Relaxed surfaces of Ta2OsB2 (Pmmn)

Miller indices refer to the conventional cell with roughly a = 3.1 Å, b = 3.2 Å, c = 11.8 Å. A slab's termination, or an adsorbate's site, needn't be the most stable one. Unless it was free, the lattice is the bulk crystal's, which may come from another functional.

A (001) slab with N added as an adsorbate (B16NOs8Ta16), relaxed in RPBE with the first 24 atoms held:
41
Lattice="0 6.5656 0 -6.2826 -3.2828 0 0 0 24.9929" pbc="T T F"
Os -5.497 -0.821 6.314
Os -2.356 -0.821 6.314
Os -5.497 2.462 6.314
Os -2.356 2.462 6.314
Ta -3.927 0.821 7.689
Ta -0.785 0.821 7.689
Ta -3.927 4.104 7.689
Ta -0.785 4.104 7.689
B -5.497 -0.821 8.579
B -2.356 -0.821 8.579
B -5.497 2.462 8.579
B -2.356 2.462 8.579
B -3.927 -0.821 9.556
B -3.927 2.462 9.556
B -0.785 2.462 9.556
B -0.785 5.745 9.556
Ta -5.497 -2.462 10.325
Ta -5.497 0.821 10.325
Ta -2.356 0.821 10.325
Ta -2.356 4.104 10.325
Ta -3.927 -0.821 12.168
Ta -3.927 2.462 12.168
Ta -0.785 2.462 12.168
Ta -0.785 5.745 12.168
B -5.497 -2.462 12.939
B -5.497 0.821 12.924
B -2.352 0.821 12.931
B -2.36 4.103 12.931
B -3.916 0.821 13.907
B -0.809 0.821 13.932
B -3.903 4.104 13.932
B -0.795 4.103 13.907
Ta -5.497 -0.795 14.741
Ta -5.497 2.436 14.741
Ta -2.356 -0.821 14.809
Ta -2.356 2.462 14.809
Os -3.933 0.821 16.178
Os -0.778 4.103 16.177
Os -0.65 0.821 16.297
Os -4.061 4.104 16.296
N -5.498 -2.461 17.537

A (001) slab with N added as an adsorbate (B16NOs8Ta16), relaxed in RPBE with the first 24 atoms held:
41
Lattice="0 6.5656 0 -6.2826 -3.2828 0 0 0 24.9929" pbc="T T F"
Os -5.497 -0.821 6.314
Os -2.356 -0.821 6.314
Os -5.497 2.462 6.314
Os -2.356 2.462 6.314
Ta -3.927 0.821 7.689
Ta -0.785 0.821 7.689
Ta -3.927 4.104 7.689
Ta -0.785 4.104 7.689
B -5.497 -0.821 8.579
B -2.356 -0.821 8.579
B -5.497 2.462 8.579
B -2.356 2.462 8.579
B -3.927 -0.821 9.556
B -3.927 2.462 9.556
B -0.785 2.462 9.556
B -0.785 5.745 9.556
Ta -5.497 -2.462 10.325
Ta -5.497 0.821 10.325
Ta -2.356 0.821 10.325
Ta -2.356 4.104 10.325
Ta -3.927 -0.821 12.168
Ta -3.927 2.462 12.168
Ta -0.785 2.462 12.168
Ta -0.785 5.745 12.168
B -5.501 -2.455 12.942
B -5.501 0.814 12.942
B -2.352 0.827 12.942
B -2.352 4.097 12.942
B -3.927 0.821 13.908
B -0.785 0.802 13.934
B -3.927 4.104 13.908
B -0.785 4.123 13.934
Ta -2.395 -0.821 14.746
Ta -5.459 2.462 14.746
Ta -5.492 -0.821 14.799
Ta -2.361 2.462 14.799
Os -0.785 0.683 16.246
Os -3.927 0.821 16.203
Os -3.927 4.104 16.203
Os -0.785 4.241 16.246
N -0.785 2.462 16.86

A (001) slab with SH added as an adsorbate (B16HOs8STa16), relaxed in RPBE with the first 24 atoms held:
42
Lattice="0 6.5656 0 -6.2826 -3.2828 0 0 0 24.9929" pbc="T T F"
Os -5.497 -0.821 6.314
Os -2.356 -0.821 6.314
Os -5.497 2.462 6.314
Os -2.356 2.462 6.314
Ta -3.927 0.821 7.689
Ta -0.785 0.821 7.689
Ta -3.927 4.104 7.689
Ta -0.785 4.104 7.689
B -5.497 -0.821 8.579
B -2.356 -0.821 8.579
B -5.497 2.462 8.579
B -2.356 2.462 8.579
B -3.927 -0.821 9.556
B -3.927 2.462 9.556
B -0.785 2.462 9.556
B -0.785 5.745 9.556
Ta -5.497 -2.462 10.325
Ta -5.497 0.821 10.325
Ta -2.356 0.821 10.325
Ta -2.356 4.104 10.325
Ta -3.927 -0.821 12.168
Ta -3.927 2.462 12.168
Ta -0.785 2.462 12.168
Ta -0.785 5.745 12.168
B -5.497 -2.462 12.939
B -5.498 0.821 12.939
B -2.356 0.821 12.928
B -2.356 4.103 12.931
B -3.931 0.82 13.915
B -0.781 0.82 13.915
B -3.945 4.104 13.917
B -0.767 4.104 13.917
Ta -5.499 -0.82 14.829
Ta -2.356 -0.822 14.762
Ta -5.496 2.463 14.829
Ta -2.356 2.461 14.763
Os -3.901 0.82 16.187
Os -0.812 0.82 16.187
Os -3.82 4.103 16.242
Os -0.893 4.103 16.242
S -2.357 3.954 18.202
H -2.356 5.213 18.73

A (001) slab with SH added as an adsorbate (B16HOs8STa16), relaxed in RPBE with the first 24 atoms held:
42
Lattice="0 6.5656 0 -6.2826 -3.2828 0 0 0 24.9929" pbc="T T F"
Os -5.497 -0.821 6.314
Os -2.356 -0.821 6.314
Os -5.497 2.462 6.314
Os -2.356 2.462 6.314
Ta -3.927 0.821 7.689
Ta -0.785 0.821 7.689
Ta -3.927 4.104 7.689
Ta -0.785 4.104 7.689
B -5.497 -0.821 8.579
B -2.356 -0.821 8.579
B -5.497 2.462 8.579
B -2.356 2.462 8.579
B -3.927 -0.821 9.556
B -3.927 2.462 9.556
B -0.785 2.462 9.556
B -0.785 5.745 9.556
Ta -5.497 -2.462 10.325
Ta -5.497 0.821 10.325
Ta -2.356 0.821 10.325
Ta -2.356 4.104 10.325
Ta -3.927 -0.821 12.168
Ta -3.927 2.462 12.168
Ta -0.785 2.462 12.168
Ta -0.785 5.745 12.168
B -2.356 0.839 12.921
B -2.356 4.085 12.921
B -5.497 -2.462 12.958
B -5.497 0.821 12.958
B -3.938 0.831 13.926
B -0.774 0.831 13.926
B -3.938 4.093 13.926
B -0.774 4.093 13.926
Ta -2.356 -0.821 14.649
Ta -5.529 -0.821 14.841
Ta -5.465 2.462 14.841
Ta -2.356 2.462 14.802
Os -3.817 0.703 16.229
Os -0.895 0.704 16.228
Os -3.817 4.221 16.229
Os -0.895 4.221 16.228
S -2.356 -0.821 17.694
H -2.357 -0.821 19.083
